Relaxed point defects in CdGa4Sb4Te (R3m)

Each is one defect in a periodic cell, named by the atoms that it adds and removes. Nearby atoms may have rearranged, and its site needn't be the most stable one. Unless it was free, the lattice is the bulk crystal's, which may come from another functional.

Cd in place of one Sb atom (Cd8Ga28Sb27Te7, charge +1, atomic moments summing to 1 μB), relaxed in r2SCAN:
70
Lattice="-8.7454 -7.5737 0 2.1863 -11.3606 0 0 -2.5246 18.1117" pbc="T T T"
Cd -4.374 -15.138 0.017
Cd 0.004 -7.574 0.021
Sb -6.569 -19.004 2.78
Sb -4.329 -15.114 2.82
Sb -6.569 -11.359 2.753
Sb -2.202 -11.355 2.762
Sb -4.38 -7.574 2.76
Sb -0.056 -7.543 2.831
Sb -2.193 -3.792 2.759
Ga -6.554 -16.445 3.318
Ga -0.039 -12.659 3.646
Ga -6.522 -8.869 3.65
Ga -4.377 -12.594 3.669
Ga -2.219 -8.868 3.672
Ga -4.334 -5.084 3.655
Ga 0.01 -5.021 3.679
Sb -4.366 -12.598 6.323
Sb -0.019 -12.637 6.3
Sb -6.585 -8.861 6.306
Sb -2.235 -8.823 6.326
Sb -4.339 -5.028 6.307
Sb 0.012 -5.014 6.334
Cd -6.576 -16.382 6.434
Ga -4.309 -17.698 7.128
Ga -0.073 -10.133 7.13
Ga -2.195 -13.88 7.188
Ga -6.541 -13.825 7.181
Ga -4.401 -10.094 7.217
Ga -2.159 -6.3 7.185
Ga -0.019 -2.498 7.209
Sb -4.389 -17.658 9.805
Sb -6.562 -13.869 9.847
Sb -2.194 -13.882 9.847
Sb -0.002 -10.088 9.804
Sb -2.188 -6.304 9.847
Sb -4.379 -10.084 9.865
Sb -0.012 -2.515 9.862
Ga -6.557 -18.931 10.699
Ga -4.372 -15.156 10.707
Ga -6.559 -11.355 10.721
Ga -2.179 -11.37 10.704
Ga -4.365 -7.57 10.71
Ga 0.012 -7.587 10.706
Ga -2.187 -3.795 10.718
Sb -6.556 -18.926 13.37
Sb -4.371 -15.151 13.374
Sb -6.557 -11.356 13.385
Sb -2.181 -11.361 13.373
Sb -4.37 -7.569 13.384
Sb 0.001 -7.578 13.373
Sb -2.185 -3.787 13.388
Ga -6.545 -16.423 14.221
Ga -2.176 -16.422 14.228
Ga -4.361 -12.64 14.205
Ga 0.021 -12.633 14.215
Ga -2.169 -8.855 14.22
Ga -6.548 -8.842 14.22
Ga 0.014 -5.066 14.212
Te -6.563 -16.412 16.877
Te -2.186 -16.409 16.88
Te -4.369 -12.623 16.852
Te -0.001 -12.609 16.873
Te -6.552 -8.818 16.875
Te -2.187 -8.838 16.875
Te 0.004 -5.046 16.865
Cd -6.549 -13.884 18.093
Cd -2.186 -13.88 18.1
Cd -8.741 -10.092 18.086
Cd -4.373 -10.11 18.098
Cd -2.174 -6.315 18.101

Cd in place of one Sb atom (Cd8Ga28Sb27Te7, charge -1, atomic moments summing to 1 μB), relaxed in r2SCAN:
70
Lattice="-8.7454 -7.5737 0 2.1863 -11.3606 0 0 -2.5246 18.1117" pbc="T T T"
Cd -4.376 -15.114 0.006
Cd -6.557 -11.354 0.011
Cd 2.184 -11.358 0.001
Cd -4.395 -7.58 0.011
Cd 0.004 -7.554 0.004
Cd -2.178 -3.787 0.015
Sb -6.569 -18.948 2.778
Sb -4.388 -15.146 2.78
Sb -6.569 -11.37 2.786
Sb -2.19 -11.357 2.774
Sb -4.388 -7.584 2.783
Sb -0.014 -7.575 2.781
Sb -2.209 -3.789 2.787
Ga -6.561 -16.434 3.649
Ga -4.361 -12.637 3.662
Ga -0.001 -12.638 3.663
Ga -6.558 -8.863 3.663
Ga -2.185 -8.853 3.662
Ga -4.384 -5.073 3.659
Ga -0.004 -5.067 3.661
Sb -6.568 -16.419 6.321
Sb -4.363 -12.625 6.329
Sb -0.007 -12.62 6.325
Sb -6.568 -8.844 6.324
Sb -2.192 -8.834 6.327
Sb -4.391 -5.053 6.323
Sb -0.023 -5.049 6.331
Ga -4.374 -17.697 7.2
Ga -6.556 -13.897 7.169
Ga -2.167 -13.905 7.208
Ga -4.362 -10.112 7.188
Ga 0.003 -10.112 7.202
Ga -2.2 -6.324 7.204
Ga 0 -2.536 7.195
Cd -6.554 -13.877 9.839
Sb -4.375 -17.661 9.861
Sb -2.141 -13.924 9.867
Sb -4.366 -10.122 9.851
Sb -0.024 -10.051 9.86
Sb -2.237 -6.322 9.866
Sb 0.019 -2.492 9.858
Ga -4.418 -15.08 10.599
Ga 0.028 -7.482 10.635
Ga -6.574 -18.893 10.686
Ga -6.564 -11.382 10.673
Ga -2.168 -11.396 10.683
Ga -4.406 -7.599 10.706
Ga -2.14 -3.798 10.694
Sb -4.351 -15.148 13.306
Sb -0.012 -7.573 13.329
Sb -6.552 -18.913 13.363
Sb -2.186 -11.358 13.362
Sb -6.554 -11.35 13.354
Sb -4.367 -7.569 13.378
Sb -2.175 -3.786 13.371
Ga -6.539 -16.387 14.186
Ga -2.179 -16.407 14.213
Ga -4.365 -12.65 14.195
Ga 0.02 -12.625 14.199
Ga -6.547 -8.839 14.217
Ga -2.165 -8.847 14.221
Ga 0.025 -5.072 14.206
Te -6.562 -16.389 16.847
Te -2.174 -16.398 16.874
Te -4.378 -12.617 16.856
Te 0.005 -12.602 16.86
Te -6.568 -8.811 16.876
Te -2.206 -8.837 16.881
Te 0 -5.044 16.865
Cd -2.18 -13.865 18.109

Cd in place of one Sb atom (Cd8Ga28Sb27Te7, charge -2, atomic moments summing to 0.5 μB), relaxed in r2SCAN:
70
Lattice="-8.7454 -7.5737 0 2.1863 -11.3606 0 0 -2.5246 18.1117" pbc="T T T"
Cd -4.378 -15.076 0.022
Cd -6.554 -11.354 0.019
Cd -2.157 -11.334 0.01
Cd -4.39 -7.575 0.024
Cd -0.002 -7.544 0.007
Cd -2.193 -3.794 0.021
Sb -6.571 -18.984 2.744
Sb -4.399 -15.147 2.785
Sb -6.571 -11.384 2.792
Sb -2.183 -11.363 2.78
Sb -4.391 -7.589 2.793
Sb -0.016 -7.583 2.78
Sb -2.218 -3.8 2.784
Ga -6.565 -16.479 3.612
Ga 0.003 -12.652 3.671
Ga -4.353 -12.638 3.676
Ga -6.561 -8.876 3.667
Ga -2.186 -8.86 3.674
Ga -4.395 -5.075 3.663
Ga -0.019 -5.071 3.672
Sb -6.578 -16.441 6.252
Sb -4.42 -12.669 6.325
Sb -0.003 -12.651 6.335
Sb -6.57 -8.866 6.331
Sb -2.207 -8.857 6.339
Sb -4.406 -5.063 6.323
Sb 0.013 -5.093 6.319
Ga -4.401 -17.706 7.181
Ga -2.198 -13.903 7.189
Ga -4.376 -10.162 7.204
Ga 0.015 -10.129 7.174
Ga -2.195 -6.322 7.173
Ga 0.008 -2.583 7.207
Ga -6.573 -14 7.293
Cd -6.545 -13.86 9.832
Sb -0.017 -10.036 9.839
Sb -2.247 -6.299 9.841
Sb -4.388 -17.625 9.85
Sb -2.142 -13.907 9.856
Sb -4.4 -10.119 9.874
Sb 0.078 -2.503 9.876
Ga -4.421 -15.04 10.625
Ga 0.034 -7.453 10.59
Ga -6.573 -18.897 10.658
Ga -2.171 -11.37 10.654
Ga -4.414 -7.582 10.68
Ga -2.122 -3.769 10.658
Ga -6.542 -11.478 10.77
Sb -6.545 -18.895 13.349
Sb -4.332 -15.129 13.328
Sb -2.18 -11.339 13.346
Sb -0.012 -7.548 13.302
Sb -2.16 -3.764 13.346
Sb -6.545 -11.295 13.426
Sb -4.369 -7.543 13.367
Ga -6.54 -16.365 14.163
Ga -2.158 -16.383 14.213
Ga -4.357 -12.626 14.208
Ga 0.026 -12.607 14.186
Ga -2.16 -8.824 14.203
Ga 0.034 -5.055 14.205
Ga -6.541 -8.797 14.262
Te -6.569 -16.383 16.836
Te 0.012 -12.589 16.849
Te -2.171 -16.386 16.88
Te -4.363 -12.615 16.876
Te -6.565 -8.777 16.918
Te -2.212 -8.836 16.87
Te -0.008 -5.061 16.865
Cd -0.006 -2.54 18.087

Cd in place of one Ga atom (Cd8Ga27Sb28Te7, charge -1), relaxed in r2SCAN:
70
Lattice="-8.7454 -7.5737 0 2.1863 -11.3606 0 0 -2.5246 18.1117" pbc="T T T"
Cd -2.217 -11.378 -0.002
Cd -6.561 -11.32 -0.001
Sb -0.011 -7.578 2.741
Sb -2.183 -3.77 2.739
Sb -6.566 -18.925 2.759
Sb -4.382 -15.139 2.758
Sb -2.203 -11.36 2.764
Sb -6.569 -11.344 2.766
Sb -4.387 -7.562 2.757
Ga -6.556 -16.416 3.633
Ga -4.375 -12.631 3.635
Ga 0.006 -12.625 3.63
Ga -6.559 -8.838 3.646
Ga -2.192 -8.843 3.614
Ga 0.004 -5.071 3.607
Ga -4.353 -5.042 3.609
Sb -6.562 -16.412 6.296
Sb -4.383 -12.616 6.299
Sb 0.001 -12.606 6.294
Sb -6.579 -8.822 6.308
Sb -2.208 -8.822 6.269
Sb -0.003 -5.063 6.264
Sb -4.36 -5.023 6.265
Ga -2.182 -6.316 7.148
Ga -4.329 -17.655 7.151
Ga -6.554 -13.902 7.155
Ga -2.172 -13.878 7.154
Ga -4.376 -10.099 7.153
Ga -0.021 -10.084 7.151
Ga -0.003 -2.569 7.151
Sb -4.287 -17.62 9.789
Sb -6.535 -13.924 9.822
Sb -2.167 -13.836 9.82
Sb -4.425 -10.102 9.82
Sb -0.079 -10.04 9.79
Sb -2.192 -6.312 9.817
Sb -0.013 -2.624 9.787
Cd -6.551 -18.945 10.675
Ga -4.304 -15.153 10.658
Ga -6.581 -11.419 10.654
Ga -2.205 -11.322 10.658
Ga -4.354 -7.584 10.657
Ga -0.001 -7.569 10.657
Ga -2.187 -3.813 10.654
Sb -4.372 -15.154 13.341
Sb -6.565 -11.353 13.337
Sb -2.179 -11.36 13.34
Sb -4.381 -7.582 13.342
Sb 0.008 -7.581 13.341
Sb -2.188 -3.782 13.337
Sb -6.56 -18.934 13.454
Ga -6.543 -16.431 14.232
Ga -2.171 -16.427 14.182
Ga -4.364 -12.635 14.169
Ga 0.018 -12.636 14.226
Ga -6.557 -8.846 14.23
Ga -2.175 -8.847 14.186
Ga 0.01 -5.067 14.178
Te -2.196 -16.412 16.838
Te -4.376 -12.617 16.83
Te -2.185 -8.826 16.843
Te -0.004 -5.034 16.835
Te -6.56 -16.369 16.884
Te -0.034 -12.638 16.878
Te -6.542 -8.841 16.882
Cd -4.378 -17.667 18.099
Cd 2.183 -13.879 18.099
Cd -4.352 -10.107 18.104
Cd 0.003 -10.102 18.085
Cd -2.183 -6.3 18.083

Ga in place of one Cd atom (Cd6Ga29Sb28Te7, charge +1), relaxed in r2SCAN:
70
Lattice="-8.7454 -7.5737 0 2.1863 -11.3606 0 0 -2.5246 18.1117" pbc="T T T"
Cd -4.427 -15.134 0
Cd -4.369 -7.569 0.002
Cd -2.199 -3.775 0.002
Sb -6.569 -18.928 2.627
Sb -4.374 -15.135 2.758
Sb -6.568 -11.366 2.754
Sb -2.211 -11.349 2.754
Sb -4.371 -7.559 2.758
Sb -0.023 -7.56 2.757
Sb -2.195 -3.787 2.761
Ga -6.559 -16.403 3.574
Ga -4.372 -12.631 3.634
Ga -0.012 -12.63 3.576
Ga -6.54 -8.852 3.575
Ga -2.182 -8.846 3.629
Ga -4.37 -5.056 3.631
Ga 0.003 -5.055 3.63
Sb -6.57 -16.425 6.257
Sb -4.38 -12.617 6.294
Sb 0.016 -12.598 6.258
Sb -6.582 -8.82 6.255
Sb -2.199 -8.83 6.292
Sb -4.379 -5.041 6.293
Sb -0.011 -5.046 6.293
Ga -4.368 -17.68 7.139
Ga -6.557 -13.906 7.126
Ga -2.164 -13.88 7.124
Ga -4.378 -10.101 7.139
Ga 0.007 -2.53 7.139
Ga 0.001 -10.099 7.15
Ga -2.187 -6.322 7.155
Sb -4.378 -17.671 9.811
Sb -6.565 -13.89 9.803
Sb -2.182 -13.874 9.801
Sb -4.376 -10.092 9.817
Sb -0.005 -10.084 9.825
Sb -2.201 -6.316 9.829
Sb -0.006 -2.519 9.811
Ga -6.554 -18.941 10.67
Ga -4.36 -15.155 10.659
Ga -6.552 -11.374 10.656
Ga -2.17 -11.371 10.685
Ga -4.381 -7.589 10.7
Ga 0.005 -7.569 10.695
Ga -2.181 -3.798 10.666
Sb -4.369 -15.147 13.337
Sb -6.551 -11.369 13.339
Sb -2.196 -3.794 13.348
Sb -6.562 -18.921 13.35
Sb -2.167 -11.364 13.373
Sb -4.393 -7.59 13.386
Sb -0.004 -7.551 13.38
Ga -6.547 -16.407 14.195
Ga -2.185 -16.43 14.198
Ga 0.04 -12.656 14.204
Ga -4.351 -12.64 14.19
Ga -6.584 -8.872 14.203
Ga -2.174 -8.848 14.201
Ga 0.013 -5.023 14.207
Te -6.586 -16.371 16.844
Te -2.219 -16.448 16.847
Te -4.332 -12.601 16.84
Te 0.078 -12.68 16.916
Te -6.664 -8.885 16.915
Te -2.193 -8.822 16.852
Te 0.003 -4.932 16.92
Ga -0.004 -2.519 18.027
Cd -6.512 -13.854 18.105
Cd -2.191 -13.932 18.106
Cd -0.004 -10.091 18.108

Sb in place of one Ga atom (Cd16Ga63Sb65Te16, charge +2), relaxed in r2SCAN:
160
Lattice="-17.4907 0 0 -8.7454 -15.1474 0 -8.7454 5.0491 18.1117" pbc="T T T"
Sb -19.677 -11.356 2.749
Sb -15.308 -11.354 2.75
Sb -8.739 -7.759 2.689
Sb -21.842 -7.586 2.741
Sb -17.49 -7.575 2.749
Sb -13.135 -7.581 2.743
Sb -11.09 -3.68 2.697
Sb -6.414 -3.695 2.689
Sb -8.748 0.036 2.74
Sb -4.365 0.008 2.749
Sb -24.058 -11.377 2.75
Sb -10.936 -11.381 2.75
Sb -19.673 -3.776 2.752
Sb -15.325 -3.775 2.753
Sb -17.499 0.002 2.756
Sb -13.142 0.009 2.75
Ga -26.242 -12.627 3.641
Ga -21.849 -12.609 3.639
Ga -17.491 -12.593 3.637
Ga -13.136 -12.613 3.636
Ga -19.657 -8.842 3.636
Ga -15.319 -8.841 3.636
Ga -17.496 -5.062 3.634
Sb -8.75 -5.054 3.609
Ga -19.679 -1.256 3.64
Ga -15.319 -1.256 3.643
Ga -23.972 -8.871 3.664
Ga -11.002 -8.875 3.655
Ga -21.799 -5.093 3.658
Ga -13.192 -5.087 3.66
Ga -10.926 -1.162 3.664
Ga -6.57 -1.174 3.655
Sb -26.237 -12.628 6.298
Sb -21.865 -12.621 6.297
Sb -17.491 -12.614 6.294
Sb -13.116 -12.622 6.293
Sb -24.045 -8.86 6.314
Sb -10.935 -8.858 6.306
Sb -19.672 -8.836 6.294
Sb -15.307 -8.836 6.294
Sb -21.84 -5.04 6.309
Sb -17.491 -5.045 6.292
Sb -13.138 -5.04 6.311
Sb -19.675 -1.258 6.297
Sb -15.311 -1.258 6.3
Sb -10.949 -1.243 6.314
Sb -6.543 -1.241 6.305
Sb -8.744 -5.045 6.46
Ga -26.239 -10.114 7.176
Ga -21.842 -10.104 7.173
Ga -17.489 -10.093 7.167
Ga -13.136 -10.104 7.167
Ga -23.98 -6.349 7.179
Ga -19.658 -6.32 7.17
Ga -15.321 -6.32 7.168
Ga -10.997 -6.35 7.182
Ga -21.853 -2.512 7.173
Ga -17.493 -2.524 7.163
Ga -13.133 -2.513 7.176
Ga -8.743 -2.441 7.18
Ga -19.68 1.266 7.162
Ga -15.302 1.267 7.163
Ga -10.928 1.289 7.172
Ga -6.561 1.289 7.168
Sb -26.235 -10.102 9.834
Sb -21.86 -10.101 9.833
Sb -17.49 -10.097 9.83
Sb -13.119 -10.099 9.828
Sb -24.047 -6.311 9.84
Sb -19.672 -6.31 9.831
Sb -15.307 -6.309 9.829
Sb -10.931 -6.311 9.843
Sb -21.86 -2.521 9.832
Sb -17.494 -2.523 9.823
Sb -13.124 -2.52 9.834
Sb -8.744 -2.524 9.842
Sb -19.677 1.264 9.822
Sb -15.307 1.265 9.823
Sb -10.935 1.265 9.831
Sb -6.557 1.266 9.828
Ga -28.427 -11.362 10.689
Ga -24.046 -11.362 10.691
Ga -19.672 -11.358 10.697
Ga -15.306 -11.356 10.694
Ga -26.234 -7.581 10.699
Ga -21.852 -7.577 10.693
Ga -17.488 -7.574 10.695
Ga -13.128 -7.576 10.692
Ga -24.04 -3.78 10.699
Ga -19.673 -3.785 10.69
Ga -15.313 -3.785 10.69
Ga -10.941 -3.779 10.697
Ga -21.861 0.009 10.689
Ga -17.493 0.003 10.678
Ga -13.123 0.01 10.69
Ga -8.745 0.014 10.692
Sb -17.49 0 13.344
Sb -28.425 -11.357 13.352
Sb -24.046 -11.359 13.355
Sb -19.674 -11.362 13.359
Sb -15.303 -11.36 13.358
Sb -26.232 -7.574 13.36
Sb -21.86 -7.574 13.356
Sb -17.487 -7.574 13.358
Sb -13.117 -7.572 13.355
Sb -24.047 -3.787 13.361
Sb -19.675 -3.79 13.355
Sb -15.304 -3.79 13.353
Sb -10.931 -3.786 13.359
Sb -21.864 0.001 13.354
Sb -13.114 0.002 13.354
Sb -8.744 0 13.356
Ga -28.421 -8.832 14.194
Ga -24.045 -8.834 14.198
Ga -19.674 -8.835 14.198
Ga -15.3 -8.834 14.2
Ga -26.234 -5.047 14.199
Ga -21.86 -5.049 14.198
Ga -17.489 -5.048 14.196
Ga -13.116 -5.048 14.197
Ga -24.049 -1.261 14.196
Ga -19.675 -1.26 14.177
Ga -15.302 -1.261 14.172
Ga -10.929 -1.26 14.198
Ga -21.861 2.526 14.194
Ga -17.491 2.526 14.171
Ga -13.116 2.526 14.197
Ga -8.742 2.524 14.201
Te -32.801 -8.831 16.846
Te -28.428 -8.823 16.841
Te -24.049 -8.824 16.843
Te -19.68 -8.831 16.844
Te -21.872 -5.052 16.843
Te -17.495 -5.065 16.848
Te -30.607 -5.05 16.842
Te -26.238 -5.044 16.841
Te -28.417 -1.256 16.843
Te -24.059 -1.258 16.842
Te -19.7 -1.271 16.839
Te -15.283 -1.271 16.832
Te -26.239 2.533 16.847
Te -21.884 2.539 16.847
Te -13.105 2.539 16.849
Te -17.494 2.557 16.831
Cd -17.492 -2.518 18
Cd -19.677 1.265 18.003
Cd -15.316 1.263 17.997
Cd -30.611 -10.081 18.085
Cd -26.241 -10.065 18.08
Cd -21.871 -10.081 18.087
Cd -17.499 -10.094 18.093
Cd -28.42 -6.304 18.089
Cd -24.062 -6.305 18.091
Cd -19.696 -6.312 18.089
Cd -15.297 -6.311 18.087
Cd -30.587 -2.536 18.08
Cd -26.24 -2.529 18.09
Cd -21.892 -2.538 18.081
Cd -24.066 1.256 18.09
Cd -10.927 1.258 18.089

Te in place of one Sb atom (Cd16Ga64Sb63Te17, charge +1), relaxed in r2SCAN:
160
Lattice="-17.4907 0 0 -8.7454 -15.1474 0 -8.7454 5.0491 18.1117" pbc="T T T"
Sb -24.026 -11.352 2.728
Sb -19.676 -11.355 2.741
Sb -15.312 -11.359 2.741
Sb -10.96 -11.354 2.727
Sb -21.859 -7.576 2.739
Sb -17.491 -7.576 2.741
Sb -13.124 -7.576 2.739
Sb -8.748 -7.57 2.734
Sb -19.669 -3.812 2.73
Sb -15.309 -3.813 2.726
Sb -10.926 -3.788 2.736
Sb -6.563 -3.789 2.735
Te -17.491 0.009 2.747
Sb -13.103 0.02 2.728
Sb -8.746 0.005 2.741
Sb -4.389 0.019 2.729
Ga -21.85 -12.614 3.63
Ga -17.493 -12.621 3.618
Ga -13.133 -12.616 3.63
Ga -26.238 -12.509 3.646
Ga -24.054 -8.822 3.614
Ga -19.674 -8.834 3.617
Ga -15.304 -8.836 3.617
Ga -10.927 -8.825 3.615
Ga -21.874 -5.051 3.615
Ga -17.486 -5.063 3.631
Ga -13.101 -5.051 3.616
Ga -8.742 -5.051 3.617
Ga -10.923 -1.27 3.615
Ga -6.566 -1.273 3.615
Ga -19.771 -1.318 3.65
Ga -15.202 -1.322 3.651
Sb -26.235 -12.631 6.301
Sb -21.852 -12.614 6.288
Sb -17.49 -12.617 6.279
Sb -13.128 -12.614 6.288
Sb -24.043 -8.836 6.277
Sb -19.672 -8.836 6.279
Sb -15.306 -8.837 6.279
Sb -10.936 -8.837 6.278
Sb -21.857 -5.052 6.278
Sb -17.487 -5.061 6.289
Sb -13.121 -5.053 6.278
Sb -8.743 -5.048 6.278
Sb -19.667 -1.256 6.305
Sb -15.308 -1.257 6.304
Sb -10.928 -1.255 6.278
Sb -6.56 -1.256 6.278
Ga -26.234 -10.084 7.141
Ga -21.858 -10.089 7.146
Ga -17.488 -10.096 7.145
Ga -13.12 -10.09 7.146
Ga -24.048 -6.309 7.137
Ga -19.677 -6.315 7.145
Ga -15.298 -6.317 7.146
Ga -10.927 -6.308 7.138
Ga -21.872 -2.53 7.142
Ga -13.103 -2.53 7.142
Ga -8.744 -2.525 7.139
Ga -10.923 1.265 7.144
Ga -6.565 1.265 7.145
Ga -17.486 -2.543 7.154
Ga -19.693 1.275 7.155
Ga -15.284 1.274 7.154
Sb -26.236 -10.103 9.808
Sb -21.864 -10.097 9.809
Sb -17.491 -10.098 9.807
Sb -13.118 -10.098 9.809
Sb -24.047 -6.312 9.803
Sb -19.677 -6.311 9.809
Sb -15.304 -6.311 9.808
Sb -10.933 -6.313 9.804
Sb -21.858 -2.521 9.809
Sb -17.49 -2.523 9.817
Sb -13.123 -2.521 9.809
Sb -8.746 -2.521 9.805
Sb -19.677 1.263 9.818
Sb -15.305 1.262 9.818
Sb -10.933 1.263 9.807
Sb -6.559 1.262 9.808
Ga -28.424 -11.358 10.68
Ga -24.046 -11.358 10.679
Ga -19.676 -11.359 10.667
Ga -15.304 -11.36 10.665
Ga -26.234 -7.572 10.667
Ga -21.862 -7.572 10.672
Ga -17.489 -7.574 10.666
Ga -13.118 -7.573 10.671
Ga -24.048 -3.786 10.667
Ga -19.676 -3.789 10.679
Ga -15.302 -3.79 10.679
Ga -10.931 -3.787 10.667
Ga -21.865 0.002 10.68
Ga -17.491 0.002 10.685
Ga -13.113 0.002 10.68
Ga -8.746 0.003 10.672
Sb -28.418 -11.362 13.347
Sb -24.049 -11.362 13.346
Sb -19.68 -11.364 13.335
Sb -15.298 -11.365 13.333
Sb -26.234 -7.576 13.337
Sb -21.86 -7.575 13.342
Sb -17.489 -7.57 13.334
Sb -13.119 -7.574 13.341
Sb -24.047 -3.787 13.337
Sb -19.675 -3.785 13.345
Sb -15.302 -3.786 13.346
Sb -10.931 -3.787 13.337
Sb -21.859 -0.003 13.347
Sb -17.488 -0.001 13.35
Sb -13.117 -0.004 13.346
Sb -8.744 0.001 13.342
Ga -28.421 -8.836 14.185
Ga -24.046 -8.836 14.188
Ga -19.668 -8.84 14.175
Ga -15.307 -8.84 14.173
Ga -26.233 -5.05 14.183
Ga -21.86 -5.049 14.187
Ga -17.488 -5.048 14.185
Ga -13.116 -5.05 14.187
Ga -24.047 -1.262 14.185
Ga -19.672 -1.262 14.195
Ga -15.302 -1.262 14.193
Ga -10.928 -1.263 14.188
Ga -21.858 2.523 14.185
Ga -17.487 2.523 14.195
Ga -13.117 2.522 14.186
Ga -8.742 2.531 14.175
Te -32.778 -8.821 16.836
Te -28.416 -8.827 16.832
Te -24.057 -8.828 16.835
Te -19.696 -8.822 16.839
Te -30.604 -5.04 16.834
Te -26.236 -5.043 16.83
Te -21.871 -5.041 16.834
Te -17.492 -5.037 16.831
Te -28.423 -1.263 16.835
Te -24.051 -1.265 16.832
Te -19.679 -1.256 16.837
Te -15.306 -1.256 16.836
Te -26.234 2.51 16.838
Te -21.857 2.528 16.831
Te -17.492 2.53 16.837
Te -13.124 2.525 16.832
Cd -17.492 -10.093 17.984
Cd -30.594 -10.102 18.068
Cd -26.238 -10.1 18.084
Cd -21.882 -10.105 18.07
Cd -28.421 -6.306 18.082
Cd -24.056 -6.307 18.083
Cd -19.679 -6.291 18.067
Cd -15.306 -6.291 18.068
Cd -26.238 -2.524 18.083
Cd -21.862 -2.519 18.082
Cd -17.493 -2.516 18.081
Cd -13.123 -2.519 18.083
Cd -24.034 1.256 18.066
Cd -19.675 1.264 18.082
Cd -15.31 1.263 18.081
Cd -10.946 1.257 18.071
